Relaxed crystal structures

BaLa5Al2O2 (P4/mmm), relaxed in r2SCAN+rVV10:
{"group": "P4/mmm", "cell": {"a": 5.044, "c": 10.295}, "sites": [["Ba", "1c", 0.5, 0.5, 0], ["Al", "1a", 0, 0, 0], ["La", "4i", 0, 0.5, 0.2555], ["O", "2h", 0.5, 0.5, 0.2584], ["La", "1d", 0.5, 0.5, 0.5], ["Al", "1b", 0, 0, 0.5]]}

BaLa5AlO2Te (P4/mmm), relaxed in r2SCAN+rVV10:
{"group": "P4/mmm", "cell": {"a": 4.994, "c": 10.465}, "sites": [["Ba", "1c", 0.5, 0.5, 0], ["Te", "1a", 0, 0, 0], ["La", "4i", 0, 0.5, 0.2703], ["O", "2h", 0.5, 0.5, 0.2574], ["La", "1d", 0.5, 0.5, 0.5], ["Al", "1b", 0, 0, 0.5]]}

BaLa5AlSnO2 (P4/mmm), relaxed in r2SCAN+rVV10:
{"group": "P4/mmm", "cell": {"a": 5.047, "c": 10.337}, "sites": [["Ba", "1c", 0.5, 0.5, 0], ["Sn", "1a", 0, 0, 0], ["La", "4i", 0, 0.5, 0.2594], ["O", "2h", 0.5, 0.5, 0.2577], ["La", "1d", 0.5, 0.5, 0.5], ["Al", "1b", 0, 0, 0.5]]}

BaLa5AlSnO2 (P4/mmm), relaxed in PBEsol:
{"group": "P4/mmm", "cell": {"a": 4.996, "c": 10.242}, "sites": [["Ba", "1c", 0.5, 0.5, 0], ["Sn", "1a", 0, 0, 0], ["La", "4i", 0, 0.5, 0.2586], ["O", "2h", 0.5, 0.5, 0.258], ["La", "1d", 0.5, 0.5, 0.5], ["Al", "1b", 0, 0, 0.5]]}

Ba2La8Al2Sb2O3 (I4/mmm), relaxed in r2SCAN+rVV10:
{"group": "I4/mmm", "cell": {"a": 5.01, "c": 38.018}, "sites": [["O", "2a", 0, 0, 0], ["La", "4c", 0, 0.5, 0], ["La", "4e", 0, 0, 0.0651], ["Al", "4e", 0, 0, 0.4332], ["La", "8g", 0, 0.5, 0.1304], ["O", "4e", 0, 0, 0.1338], ["Ba", "4e", 0, 0, 0.2119], ["Sb", "4e", 0, 0, 0.3062]]}

Ba2La8Al2As2O3 (I4/mmm), relaxed in r2SCAN+rVV10:
{"group": "I4/mmm", "cell": {"a": 4.97, "c": 36.89}, "sites": [["O", "2a", 0, 0, 0], ["La", "4c", 0, 0.5, 0], ["La", "4e", 0, 0, 0.0677], ["Al", "4e", 0, 0, 0.431], ["La", "8g", 0, 0.5, 0.1355], ["O", "4e", 0, 0, 0.1386], ["Ba", "4e", 0, 0, 0.2154], ["As", "4e", 0, 0, 0.3057]]}

Ba2La8Al2O3Te2 (I4/mmm), relaxed in r2SCAN+rVV10:
{"group": "I4/mmm", "cell": {"a": 4.988, "c": 37.908}, "sites": [["O", "2a", 0, 0, 0], ["La", "4c", 0, 0.5, 0], ["La", "4e", 0, 0, 0.0657], ["Al", "4e", 0, 0, 0.4324], ["La", "8g", 0, 0.5, 0.1297], ["O", "4e", 0, 0, 0.1345], ["Ba", "4e", 0, 0, 0.2103], ["Te", "4e", 0, 0, 0.3037]]}

Ba2La14Al4O5Te2 (I4/mmm), relaxed in r2SCAN+rVV10:
{"group": "I4/mmm", "cell": {"a": 4.997, "c": 58.015}, "sites": [["O", "2a", 0, 0, 0], ["La", "4c", 0, 0.5, 0], ["La", "4e", 0, 0, 0.0433], ["Al", "4e", 0, 0, 0.4565], ["La", "8g", 0, 0.5, 0.0868], ["O", "4e", 0, 0, 0.0863], ["La", "4e", 0, 0, 0.1295], ["Al", "4e", 0, 0, 0.369], ["La", "8g", 0, 0.5, 0.1713], ["O", "4e", 0, 0, 0.1745], ["Ba", "4e", 0, 0, 0.2241], ["Te", "4e", 0, 0, 0.2851]]}

Ba2La8Al2Bi2O3 (I4/mmm), relaxed in r2SCAN:
{"group": "I4/mmm", "cell": {"a": 5.043, "c": 38.666}, "sites": [["O", "2a", 0, 0, 0], ["La", "4c", 0, 0.5, 0], ["La", "4e", 0, 0, 0.064], ["Al", "4e", 0, 0, 0.4338], ["La", "8g", 0, 0.5, 0.1285], ["O", "4e", 0, 0, 0.1316], ["Ba", "4e", 0, 0, 0.211], ["Bi", "4e", 0, 0, 0.3063]]}

Ba2La8Al2BiO3Te (Cmmm), relaxed in r2SCAN+rVV10:
{"group": "Cmmm", "cell": {"a": 38.065, "b": 7.088, "c": 7.084}, "sites": [["O", "2b", 0.5, 0, 0], ["O", "2d", 0, 0, 0.5], ["La", "8n", 0, 0.25, 0.2499], ["La", "4h", 0.0654, 0, 0.5], ["La", "4g", 0.4347, 0, 0], ["Al", "4g", 0.0672, 0, 0], ["Al", "4h", 0.4333, 0, 0.5], ["La", "16r", 0.1292, 0.2506, 0.2502], ["O", "4h", 0.134, 0, 0.5], ["O", "4g", 0.366, 0, 0], ["Ba", "4h", 0.2094, 0, 0.5], ["Ba", "4g", 0.2897, 0, 0], ["Bi", "4g", 0.1954, 0, 0], ["Te", "4h", 0.304, 0, 0.5]]}

Ba2La8Al2Sb2O3 (P4/mmm), relaxed in r2SCAN+rVV10:
{"group": "P4/mmm", "cell": {"a": 5, "c": 38.268}, "sites": [["O", "1a", 0, 0, 0], ["La", "2f", 0, 0.5, 0], ["La", "2g", 0, 0, 0.0656], ["Al", "2h", 0.5, 0.5, 0.0658], ["La", "4i", 0, 0.5, 0.1315], ["O", "2g", 0, 0, 0.1309], ["La", "2g", 0, 0, 0.1961], ["Al", "2h", 0.5, 0.5, 0.1977], ["La", "4i", 0, 0.5, 0.2609], ["O", "2g", 0, 0, 0.2644], ["Sb", "2h", 0.5, 0.5, 0.3241], ["Ba", "2g", 0, 0, 0.3411], ["Ba", "2h", 0.5, 0.5, 0.4158], ["Sb", "2g", 0, 0, 0.4381], ["La", "2e", 0, 0.5, 0.5], ["O", "1d", 0.5, 0.5, 0.5]]}
